Relaxed structures from a DFT study of these cases:
- an O vacancy near the interface of amorphous Al2O3 on amorphous InGaZnO4
- an O vacancy with added F near the interface of amorphous Al2O3 on amorphous InGaZnO4

They can include metastable forms and reference structures, such as a clean host or a free molecule. Learned potentials proposed many of the starting structures, and made any amorphous part.

A periodic cell (Al52FGa20In20O157Zn20, charge +1), relaxed in r2SCAN:
270
Lattice="11 0 0 0 11 0 0 0 25.6374" pbc="T T T"
O 7.567 9.481 0.222
O 0.262 9.912 0.241
Ga 8.281 3.754 0.319
In 2.56 3.95 0.506
O 5.683 7.184 0.64
Zn 6.931 0.25 0.684
Zn 3.53 0.54 0.68
Ga 5.681 5.303 1.076
O 8.953 5.334 1.086
In 3.562 7.516 1.089
O 1.377 7.718 1.133
In 9.4 9.085 1.062
O 5.845 3.23 1.174
In 10.937 6.139 1.165
O 3.827 5.387 1.322
O 3.073 2.2 1.646
O 9.07 2.667 1.614
Zn 10.976 2.891 1.648
O 3.329 9.817 1.603
O 0.391 0.966 1.745
Zn 1.452 9.639 1.845
O 0.92 4.475 2.181
O 5.817 0.287 2.353
O 9.64 7.538 2.54
O 8.787 10.593 2.477
Ga 5.791 2.118 2.572
O 6.389 5.567 2.86
Zn 8.439 5.812 2.948
Ga 10.361 0.299 3.101
O 4.294 7.708 3.094
Ga 2.843 2.026 3.446
Zn 8.85 2.88 3.519
O 0.396 9.727 3.505
In 4.265 9.888 3.497
O 1.054 6.721 3.716
O 7.151 2.095 3.828
O 4.595 2.692 3.89
Zn 4.987 4.702 3.97
Ga 1.333 4.88 3.976
Ga 10.729 7.978 3.98
In 7.377 10.924 4.144
O 2.905 0.37 4.191
O 9.354 4.561 4.253
Zn 2.873 7.127 4.285
In 6.032 7.333 4.294
O 1.625 3.015 4.354
O 10.096 1.467 4.498
O 6.018 9.399 4.476
O 3.206 5.195 4.567
O 7.927 6.912 5.006
O 2.955 8.839 5.144
Zn 1.588 10.184 5.051
Ga 5.747 2.437 5.491
O 6.184 4.251 5.523
O 8.761 10.07 5.502
Zn 0.137 2.945 5.655
O 10.655 8.133 5.782
O 0.854 4.915 5.915
O 6.63 0.919 5.966
In 8.287 5.007 5.96
O 5.06 6.835 6.128
In 2.808 4.069 6.386
In 9.768 0.548 6.51
O 4.171 2.356 6.579
In 8.662 8.245 6.597
Zn 0.292 6.547 6.746
O 0.82 10.753 6.745
In 3.882 8.301 6.945
O 9.744 2.64 7.034
Zn 2.781 0.939 7.058
O 1.524 2.528 7.162
O 4.178 10.405 7.311
Zn 5.662 5.398 7.354
O 9.398 6.322 7.394
O 1.74 7.691 7.636
In 6.378 10.84 7.687
O 7.436 4.438 7.791
O 7.048 8.831 7.822
Ga 0.81 9.304 7.92
O 4.014 4.528 8.047
O 8.457 0.426 8.191
In 8.103 2.571 8.507
Ga 4.426 2.725 8.538
O 6.088 1.888 8.648
O 10.133 9.075 8.69
In 0.268 3.091 8.757
Zn 8.511 5.56 9.023
O 3.344 1.192 9.085
O 4.203 8.33 9.056
Ga 3.88 10.232 9.212
O 5.969 6.122 9.257
O 1.97 9.797 9.346
O 10.944 1.192 9.574
O 9.469 3.866 9.622
Zn 2.265 7.619 9.598
In 6.316 8.157 9.667
O 5.68 10.405 9.869
Zn 1.661 0.581 10.045
O 1.694 3.934 10.006
In 9.381 10.976 10.07
Ga 9.995 7.935 10.199
Ga 4.719 5.293 10.299
O 8.331 7.078 10.274
O 4.565 3.427 10.383
O 0.511 6.974 10.442
Zn 6.117 1.331 10.555
O 8.069 1.579 10.593
O 3.222 6.39 10.755
Ga 2.896 3.047 11.165
O 9.716 9.392 11.371
In 9.275 2.927 11.623
In 1.23 5.356 11.619
O 2.266 1.406 11.656
O 3.391 9.326 11.795
O 5.456 5.914 12.012
Zn 7.558 6.272 11.996
Ga 4.231 7.484 11.975
O 5.907 8.468 11.979
O 5.261 1.197 12.246
Zn 5.033 10.309 12.242
O 0.03 3.668 12.285
O 8.151 4.513 12.411
O 10.178 1.039 12.6
O 2.828 4.216 12.567
Ga 0.999 1.274 12.94
Ga 9.774 9.009 13.188
O 8.319 7.771 13.286
Ga 2.296 9.111 13.291
Zn 4.394 4.847 13.394
O 3.235 7.352 13.495
O 0.52 8.328 13.476
Ga 5.976 1.981 13.698
O 0.562 5.643 13.654
Ga 6.683 8.433 13.778
O 7.818 2.116 13.889
O 1.56 10.766 13.86
O 5.903 3.789 13.994
Al 0.087 4.008 14.076
Al 7.768 4.022 14.061
O 6.258 10.19 14.082
O 0.852 2.401 14.362
In 9.561 1.177 14.645
Al 0.63 7.01 14.674
O 9.467 10.032 14.716
O 9.452 3.78 14.84
O 7.466 5.565 15.024
O 3.15 9.247 15.089
O 5.724 7.6 15.227
O 4.123 5.683 15.311
Al 3.641 7.504 15.308
O 5.295 1.446 15.396
Al 1.961 10.444 15.596
Al 5.995 10.876 15.647
O 1.978 6.779 15.747
O 10.205 7.253 15.672
O 3.056 3.385 15.801
Al 5.821 5.684 15.802
O 0.672 4.245 16.035
Al 8.625 6.503 16.047
Al 1.414 2.504 16.084
Al 2.457 5.048 16.061
Al 9.851 8.984 16.175
F 7.654 0.28 16.326
O 2.255 0.982 16.309
O 0.523 9.656 16.349
Al 4.574 2.765 16.424
O 8.162 8.269 16.358
O 10.503 1.851 16.5
Al 9.812 3.57 16.661
O 5.725 4.101 16.761
O 5.506 9.724 16.828
Al 6.495 8.192 16.941
O 8.022 2.779 17.218
O 8.913 5.124 17.171
O 3.956 7.638 17.299
O 6.657 6.371 17.354
Al 7.261 4.329 17.607
O 2.751 10.166 17.734
O 2.514 5.186 17.84
Al 7.834 1.203 17.894
O 4.277 1.942 17.945
Al 4.177 9.269 17.892
O 1.524 2.57 18.047
Al 1.022 9.581 18.06
Al 2.629 1.04 18.153
Al 2.722 6.849 18.334
O 10.152 9.083 18.447
O 10.29 3.493 18.485
O 1.363 7.938 18.548
Al 10.869 1.773 18.628
Al 1.153 4.289 18.646
O 6.435 0.515 18.657
O 9.294 0.776 18.732
O 6.723 8.481 18.718
O 0.845 0.192 18.814
O 0.107 5.727 18.858
Al 9.443 5.033 19.207
Al 7.193 6.769 19.152
Al 10.691 7.417 19.24
O 7.461 4.727 19.32
O 8.936 6.828 19.303
Al 5.075 1.505 19.503
Al 9.463 10.255 19.633
O 4.537 9.319 19.66
Al 6.353 9.934 19.826
O 3.31 0.879 19.905
O 3.438 6.722 19.951
O 1.856 4.228 20.345
O 5.934 6.368 20.344
O 0.422 1.907 20.43
O 5.986 2.784 20.454
O 7.98 10.16 20.504
Al 0.958 0.189 20.705
Al 6.138 4.607 20.796
Al 4.829 7.736 20.765
O 2.045 9.744 20.835
O 5.544 0.336 20.89
O 9.757 4.705 20.933
O 0.095 7.469 20.971
Al 3.732 10.45 20.969
Al 2.93 5.457 21.067
O 10.436 10.336 21.055
Al 1.266 2.983 21.481
O 6.199 8.758 21.457
O 4.36 4.551 21.629
Al 6.587 1.645 21.836
Al 0.036 5.782 21.809
Al 1.644 8.166 21.768
O 3.596 8.25 22.011
Al 7.579 9.608 22.146
O 1.804 6.275 22.154
O 8.255 2.333 22.253
O 7.178 4.848 22.298
Al 8.865 4.193 22.394
O 0.98 0.467 22.514
O 2.667 2.454 22.503
O 0.406 3.967 22.636
O 3.843 10.927 22.769
Al 4.121 3.362 22.926
Al 10.592 10.236 22.863
O 6.964 0.092 23.006
O 9.052 9.075 22.988
O 5.591 2.391 23.129
O 9.765 5.944 23.079
Al 2.443 0.851 23.31
O 0.752 8.853 23.268
O 5.012 6.436 23.563
Al 4.131 7.905 23.641
Al 6.566 5.758 23.706
Al 9.264 7.461 23.77
Al 5.328 10.829 23.753
Al 8.703 1.731 23.881
O 9.99 0.529 24.18
O 9.299 3.546 24.208
O 7.563 7.168 24.189
O 5.349 9.12 24.248
Al 0.087 3.932 24.338
O 4.043 3.476 24.691
O 2.816 8.046 24.77
O 2.126 0.53 24.968
Al 5.701 2.647 25.026
Al 1.032 8.394 25.014
O 6.677 4.607 25.091
O 5.182 0.812 25.237
O 7.491 1.95 25.181
O 0.985 5.15 25.211
O 10.255 7.663 25.23
Al 6.55 8.226 25.204
O 0.566 2.574 25.35
Al 0.424 0.743 25.513

A periodic cell (Al52FGa20In20O157Zn20, charge +1), relaxed in r2SCAN:
270
Lattice="11 0 0 0 11 0 0 0 25.6374" pbc="T T T"
O 7.583 9.479 0.22
O 0.272 9.904 0.238
Ga 8.292 3.74 0.328
In 2.566 3.94 0.513
Zn 6.962 0.249 0.707
Zn 3.55 0.526 0.685
O 5.697 7.174 0.658
Ga 5.688 5.291 1.093
O 8.965 5.317 1.097
In 3.567 7.501 1.099
O 1.381 7.711 1.144
In 9.412 9.078 1.067
O 5.854 3.216 1.186
In 10.945 6.131 1.183
O 3.834 5.375 1.328
O 3.079 2.187 1.64
O 9.072 2.646 1.62
O 3.339 9.794 1.591
O 0.393 0.95 1.748
Zn 10.976 2.873 1.652
Zn 1.46 9.64 1.847
O 0.923 4.452 2.181
O 5.816 0.27 2.354
O 9.635 7.53 2.538
O 8.776 10.592 2.47
Ga 5.789 2.1 2.582
O 6.386 5.545 2.876
Zn 8.435 5.806 2.957
Ga 10.351 0.29 3.101
O 4.292 7.683 3.102
Ga 2.838 2.006 3.436
Zn 8.834 2.861 3.522
O 0.385 9.715 3.495
In 4.267 9.864 3.487
O 1.039 6.697 3.704
O 7.144 2.068 3.843
O 4.584 2.669 3.892
Zn 4.974 4.682 3.979
Ga 1.323 4.856 3.973
Ga 10.726 7.967 3.975
O 2.894 0.34 4.146
In 7.369 10.903 4.158
O 9.337 4.539 4.256
Zn 2.858 7.106 4.277
In 6.023 7.311 4.314
O 1.626 2.988 4.356
O 10.086 1.451 4.502
O 6.009 9.378 4.48
O 3.189 5.176 4.565
O 7.928 6.897 4.998
Zn 1.583 10.185 5.034
O 2.94 8.826 5.124
Ga 5.713 2.402 5.504
O 6.15 4.216 5.538
O 8.77 10.05 5.491
Zn 0.102 2.916 5.636
O 10.659 8.109 5.775
O 0.824 4.872 5.894
O 6.595 0.883 5.976
In 8.255 4.992 5.954
O 5.048 6.801 6.141
In 2.774 4.009 6.357
In 9.749 0.521 6.528
O 4.128 2.299 6.573
In 8.672 8.232 6.604
Zn 0.273 6.503 6.726
O 0.807 10.728 6.73
In 3.864 8.291 6.921
O 9.707 2.61 7.034
Zn 2.734 0.885 7.104
O 1.48 2.486 7.154
Zn 5.605 5.341 7.378
O 9.389 6.286 7.381
O 4.114 10.377 7.367
O 1.729 7.638 7.601
In 6.299 10.822 7.707
O 7.416 4.424 7.782
O 7 8.804 7.758
Ga 0.788 9.245 7.864
O 3.94 4.475 8.037
O 8.399 0.407 8.197
In 8.06 2.556 8.496
Ga 4.361 2.691 8.531
O 6.046 1.903 8.642
O 10.08 9.011 8.565
In 0.223 3.055 8.734
Zn 8.503 5.516 9.017
O 4.166 8.261 9.012
O 3.287 1.176 9.117
O 5.908 6 9.301
O 1.899 9.742 9.329
Ga 3.829 10.145 9.313
O 10.892 1.157 9.547
O 9.443 3.835 9.619
Zn 2.265 7.546 9.552
In 6.286 8.055 9.553
O 5.652 10.423 9.834
Zn 1.6 0.533 10.015
O 1.635 3.888 10.01
Ga 9.964 7.891 10.078
In 9.306 10.992 10.066
O 8.32 7.037 10.222
O 4.519 3.356 10.408
Ga 4.679 5.224 10.393
O 0.486 6.948 10.379
Zn 6.04 1.375 10.545
O 8.028 1.599 10.621
O 3.186 6.378 10.815
Ga 2.834 2.983 11.15
O 9.73 9.364 11.262
O 2.183 1.354 11.649
In 9.194 2.988 11.636
In 1.201 5.339 11.567
O 3.483 9.388 11.578
O 5.982 8.268 11.654
Zn 7.393 6.416 11.996
Ga 4.304 7.451 11.974
O 5.35 5.809 12.124
Zn 5.376 10.094 12.095
O 5.418 1.009 12.294
O 10.908 3.762 12.329
O 8.007 4.574 12.379
O 2.772 4.157 12.55
O 10.162 1.004 12.656
Ga 0.967 1.269 12.977
Ga 9.83 8.964 13.05
Ga 2.304 9.222 12.981
O 8.363 7.761 13.272
O 0.599 8.362 13.329
Zn 4.339 4.679 13.457
O 3.339 7.71 13.536
O 0.698 5.704 13.629
Ga 6.054 1.78 13.788
O 1.677 10.736 13.853
O 7.893 2.2 13.98
O 5.816 3.596 14.025
Al 7.593 4.045 13.996
Al 0.147 4.093 14.097
O 6.192 10.03 14.096
O 0.894 2.47 14.325
Ga 7.185 8.527 14.442
Al 0.721 7.105 14.6
O 9.517 9.917 14.602
In 9.486 1.026 14.689
O 9.45 4.239 14.892
O 7.339 5.565 14.996
O 4.127 5.747 15.268
Al 3.74 7.614 15.341
O 3.535 9.559 15.265
O 5.156 1.262 15.366
O 5.727 7.635 15.397
Al 5.092 10.479 15.407
O 10.197 7.216 15.549
Al 8.983 5.905 15.62
Al 2.005 10.454 15.604
O 2.04 6.933 15.71
O 3.093 3.42 15.796
Al 5.789 5.779 15.921
O 0.762 4.333 15.968
Al 2.494 5.117 16.03
Al 1.423 2.57 16.057
Al 9.828 8.937 16.14
O 8.064 8.464 16.173
O 2.202 1.009 16.307
O 0.559 9.599 16.29
F 8.111 0.274 16.36
O 10.467 1.934 16.366
Al 4.601 2.726 16.369
Al 9.677 3.495 16.746
O 5.705 4.112 16.76
O 5.545 9.758 16.946
Al 6.55 8.223 17.062
O 7.981 2.801 17.236
O 8.882 5.116 17.206
O 3.931 7.675 17.336
O 6.59 6.375 17.485
Al 7.21 4.373 17.658
O 2.741 10.189 17.747
Al 7.877 1.161 17.834
O 2.516 5.239 17.816
O 4.286 1.937 17.917
Al 4.175 9.293 17.949
O 1.505 2.596 18.042
Al 1.004 9.595 18.04
Al 2.631 1.067 18.152
Al 2.718 6.882 18.366
O 10.129 9.097 18.395
O 10.277 3.485 18.5
Al 1.179 4.324 18.632
O 1.348 7.962 18.559
O 6.492 0.538 18.681
Al 10.891 1.801 18.744
O 0.844 0.203 18.821
O 9.326 0.836 18.78
O 0.102 5.73 18.834
O 6.837 8.508 18.795
Al 9.448 5.038 19.242
Al 7.22 6.77 19.213
Al 10.693 7.42 19.254
O 7.481 4.729 19.372
O 8.96 6.825 19.373
Al 5.111 1.519 19.477
Al 9.476 10.283 19.63
O 4.576 9.326 19.69
Al 6.397 9.974 19.844
O 3.329 0.896 19.894
O 3.45 6.741 19.969
O 1.878 4.248 20.337
O 5.95 6.382 20.397
O 0.47 1.905 20.477
O 5.983 2.801 20.46
O 8.014 10.208 20.544
Al 0.996 0.171 20.724
Al 6.144 4.613 20.829
Al 4.856 7.756 20.803
O 2.096 9.746 20.845
O 5.556 0.356 20.894
O 9.798 4.686 20.953
O 0.137 7.458 20.974
O 10.477 10.306 21.042
Al 3.772 10.486 20.976
Al 2.951 5.473 21.084
Al 1.312 3.009 21.497
O 6.223 8.783 21.488
O 4.369 4.558 21.649
Al 6.596 1.657 21.838
Al 0.064 5.781 21.836
Al 1.68 8.163 21.784
O 3.617 8.232 22.041
O 1.828 6.273 22.18
Al 7.606 9.623 22.169
O 8.267 2.334 22.252
O 7.194 4.848 22.32
Al 8.876 4.19 22.406
O 1.004 0.441 22.528
O 2.693 2.444 22.508
O 0.455 3.983 22.656
O 3.87 10.93 22.779
Al 4.139 3.363 22.942
Al 10.614 10.22 22.866
O 6.981 0.103 23.024
O 9.076 9.071 22.996
O 5.612 2.404 23.139
O 9.777 5.943 23.084
Al 2.463 0.843 23.322
O 0.771 8.839 23.274
O 5.028 6.423 23.592
Al 6.583 5.752 23.731
Al 4.146 7.891 23.669
Al 9.276 7.456 23.781
Al 5.349 10.819 23.772
Al 8.709 1.719 23.878
O 10.002 0.523 24.173
O 9.316 3.539 24.204
O 7.578 7.164 24.206
O 5.358 9.113 24.27
Al 0.101 3.927 24.35
O 4.054 3.468 24.703
O 2.823 8.029 24.783
O 2.14 0.523 24.977
Al 5.715 2.641 25.038
Al 1.041 8.381 25.024
O 6.69 4.597 25.109
O 5.199 0.809 25.246
O 7.508 1.948 25.187
O 0.992 5.146 25.226
O 10.267 7.653 25.238
Al 6.561 8.218 25.223
O 0.575 2.563 25.354
Al 0.434 0.732 25.514

A periodic cell (Al52FGa20In20O157Zn20, charge +1), relaxed in HSE06:
270
Lattice="11 0 0 0 11 0 0 0 25.6374" pbc="T T T"
O 7.581 9.466 0.22
O 0.26 9.907 0.232
Ga 8.304 3.754 0.303
In 2.588 3.953 0.49
O 5.693 7.193 0.635
Zn 6.925 0.232 0.661
Zn 3.546 0.543 0.667
Ga 5.689 5.311 1.069
O 8.984 5.327 1.075
In 10.955 6.132 1.148
In 3.575 7.516 1.07
O 1.388 7.709 1.121
In 9.406 9.07 1.052
O 5.852 3.229 1.173
O 3.838 5.396 1.293
O 3.064 2.208 1.632
O 9.079 2.684 1.616
Zn 10.988 2.887 1.615
O 3.334 9.812 1.588
O 0.389 0.957 1.727
Zn 1.455 9.639 1.826
O 0.918 4.474 2.183
O 5.815 0.285 2.328
O 9.646 7.533 2.527
O 8.794 10.567 2.481
Ga 5.806 2.107 2.562
O 6.378 5.575 2.861
Zn 8.439 5.798 2.924
Ga 10.36 0.293 3.078
O 4.286 7.702 3.079
Ga 2.848 2.017 3.428
Zn 8.837 2.863 3.518
O 0.395 9.721 3.49
In 4.266 9.879 3.466
O 1.048 6.713 3.721
O 7.15 2.054 3.827
O 4.6 2.67 3.874
Zn 4.99 4.677 3.974
Ga 1.347 4.87 3.964
Ga 10.73 7.976 3.963
O 2.908 0.35 4.141
In 7.37 10.9 4.129
O 9.285 4.552 4.266
Zn 2.866 7.12 4.258
In 6.007 7.329 4.293
O 1.649 3.004 4.359
O 6.012 9.386 4.422
O 10.104 1.453 4.484
O 3.207 5.186 4.566
O 7.883 6.917 5.026
Zn 1.598 10.182 5.022
O 2.956 8.828 5.134
Ga 5.717 2.398 5.487
O 6.159 4.208 5.532
O 8.73 10.056 5.505
Zn 0.122 2.942 5.65
O 10.62 8.116 5.763
O 6.58 0.872 5.949
O 0.844 4.889 5.884
In 8.218 5.017 5.949
O 5.068 6.837 6.143
In 2.785 4.019 6.35
In 9.753 0.53 6.474
O 4.144 2.309 6.569
In 8.637 8.231 6.586
Zn 0.262 6.519 6.708
O 0.795 10.725 6.716
In 3.852 8.282 6.926
O 9.738 2.587 7.041
Zn 2.752 0.919 7.087
O 1.496 2.511 7.165
O 4.166 10.378 7.317
Zn 5.614 5.378 7.394
O 9.375 6.308 7.373
O 1.717 7.662 7.612
In 6.347 10.823 7.683
O 7.423 4.428 7.791
O 7.056 8.831 7.859
Ga 0.787 9.269 7.875
O 3.967 4.478 8
O 8.426 0.417 8.149
In 8.092 2.553 8.493
Ga 4.402 2.703 8.524
O 6.079 1.877 8.642
O 10.116 9.043 8.664
In 0.247 3.017 8.768
Zn 8.556 5.505 9.008
O 4.177 8.293 9.017
O 3.318 1.172 9.097
Ga 3.847 10.19 9.202
O 5.901 6.07 9.324
O 1.939 9.773 9.296
O 10.924 1.138 9.605
O 9.456 3.797 9.626
Zn 2.254 7.586 9.577
In 6.268 8.099 9.641
O 5.63 10.386 9.878
O 1.662 3.857 10.021
In 9.349 10.911 9.972
Zn 1.641 0.525 10.07
Ga 9.977 7.888 10.161
O 8.331 7.008 10.268
O 4.534 3.397 10.363
Ga 4.692 5.251 10.412
O 0.494 6.931 10.423
Zn 6.129 1.351 10.553
O 8.093 1.513 10.593
O 3.196 6.391 10.804
Ga 2.883 2.974 11.162
O 9.695 9.365 11.314
In 1.211 5.294 11.587
O 3.329 9.326 11.643
O 2.213 1.357 11.691
In 9.251 2.856 11.67
O 5.862 8.404 11.894
Zn 7.55 6.198 11.999
Ga 4.203 7.456 12.009
O 5.395 5.875 12.113
Zn 5.02 10.29 12.07
O 5.283 1.185 12.235
O 10.947 3.722 12.298
O 8.052 4.411 12.422
O 2.862 4.199 12.506
O 10.189 1.06 12.757
Ga 1 1.263 13.037
Ga 9.731 8.952 13.114
Ga 2.187 9.154 13.072
O 8.249 7.764 13.234
O 0.507 8.297 13.364
Zn 4.406 4.69 13.464
O 3.261 7.652 13.577
O 0.706 5.617 13.654
Ga 6.621 8.43 13.723
Ga 5.987 1.81 13.781
O 1.636 10.704 13.909
O 7.809 2.055 13.959
O 6.004 10.129 13.982
O 5.875 3.638 14.093
Al 0.099 4.017 14.085
Al 7.727 3.956 14.101
O 1.006 2.495 14.345
Al 0.674 7.017 14.621
O 9.514 9.951 14.629
In 9.46 1.082 14.768
O 9.454 3.817 14.835
O 7.427 5.548 15.018
O 5.736 7.658 15.244
O 4.137 5.741 15.289
O 3.492 9.528 15.272
O 5.085 1.285 15.35
Al 3.708 7.582 15.368
Al 5.016 10.506 15.379
O 10.212 7.229 15.561
O 2.013 6.885 15.724
Al 1.995 10.447 15.669
O 3.083 3.44 15.833
Al 5.82 5.71 15.861
O 0.687 4.293 16.044
Al 8.635 6.473 16.008
Al 1.435 2.55 16.096
Al 2.465 5.105 16.057
Al 9.865 8.96 16.09
O 2.255 1.008 16.328
Al 4.588 2.731 16.394
O 8.227 8.228 16.366
O 0.552 9.616 16.35
F 8.174 0.176 16.452
O 10.554 1.886 16.452
Al 9.823 3.575 16.653
O 5.736 4.094 16.775
O 5.545 9.768 16.877
Al 6.57 8.277 16.951
O 8.054 2.76 17.202
O 8.907 5.126 17.162
O 3.945 7.668 17.311
O 6.641 6.421 17.358
Al 7.282 4.288 17.612
O 2.506 5.242 17.83
O 2.759 10.176 17.752
Al 7.915 1.153 17.859
O 4.302 1.937 17.935
Al 4.204 9.285 17.933
O 1.544 2.603 18.061
Al 1.013 9.595 18.098
Al 2.644 1.066 18.177
Al 2.729 6.882 18.361
O 10.315 3.522 18.478
O 10.195 9.118 18.519
Al 1.161 4.328 18.639
O 1.376 7.958 18.582
O 6.505 0.537 18.679
Al 10.903 1.814 18.681
O 6.76 8.509 18.732
O 0.879 0.224 18.829
O 9.345 0.856 18.826
O 0.111 5.756 18.87
Al 7.204 6.783 19.135
Al 9.454 5.056 19.21
O 7.472 4.736 19.311
O 8.944 6.837 19.308
Al 10.693 7.445 19.271
Al 5.128 1.513 19.482
O 4.569 9.338 19.682
Al 9.499 10.309 19.665
Al 6.398 9.967 19.826
O 3.352 0.896 19.905
O 3.475 6.742 19.957
O 1.882 4.264 20.34
O 5.964 6.387 20.349
O 0.476 1.929 20.455
O 5.997 2.807 20.456
O 8.016 10.172 20.522
Al 0.989 0.208 20.731
Al 6.158 4.624 20.795
Al 4.867 7.759 20.779
O 2.076 9.766 20.85
O 5.577 0.356 20.895
O 9.775 4.714 20.935
O 0.108 7.481 20.994
Al 3.764 10.476 20.97
Al 2.957 5.485 21.071
O 10.469 10.362 21.083
Al 1.315 3.021 21.482
O 6.225 8.782 21.472
O 4.38 4.574 21.64
Al 6.608 1.668 21.825
Al 0.058 5.791 21.809
Al 1.665 8.18 21.775
O 3.619 8.255 22.015
O 8.27 2.35 22.248
O 1.825 6.294 22.152
Al 7.608 9.624 22.152
O 7.193 4.859 22.302
Al 8.88 4.207 22.391
O 1.005 0.476 22.535
O 2.694 2.468 22.509
O 0.442 3.993 22.632
O 3.868 10.947 22.766
Al 4.152 3.37 22.921
Al 10.617 10.244 22.877
O 7 0.112 23.011
O 9.074 9.081 22.995
O 5.614 2.397 23.129
O 9.784 5.946 23.077
Al 2.468 0.864 23.314
O 0.772 8.86 23.274
O 5.044 6.464 23.578
Al 4.151 7.924 23.642
Al 6.586 5.765 23.709
Al 5.358 10.847 23.735
Al 9.286 7.465 23.762
Al 8.707 1.73 23.866
O 9.997 0.534 24.174
O 9.318 3.549 24.197
O 7.588 7.169 24.189
O 5.367 9.14 24.246
Al 0.105 3.927 24.326
O 4.069 3.481 24.684
O 2.833 8.05 24.769
O 2.138 0.529 24.966
Al 5.722 2.652 25.023
Al 1.045 8.394 25.011
O 6.694 4.618 25.1
O 5.201 0.819 25.224
O 7.51 1.964 25.176
O 1.006 5.124 25.22
O 10.273 7.658 25.225
Al 6.559 8.222 25.188
O 0.571 2.564 25.331
Al 0.432 0.738 25.495
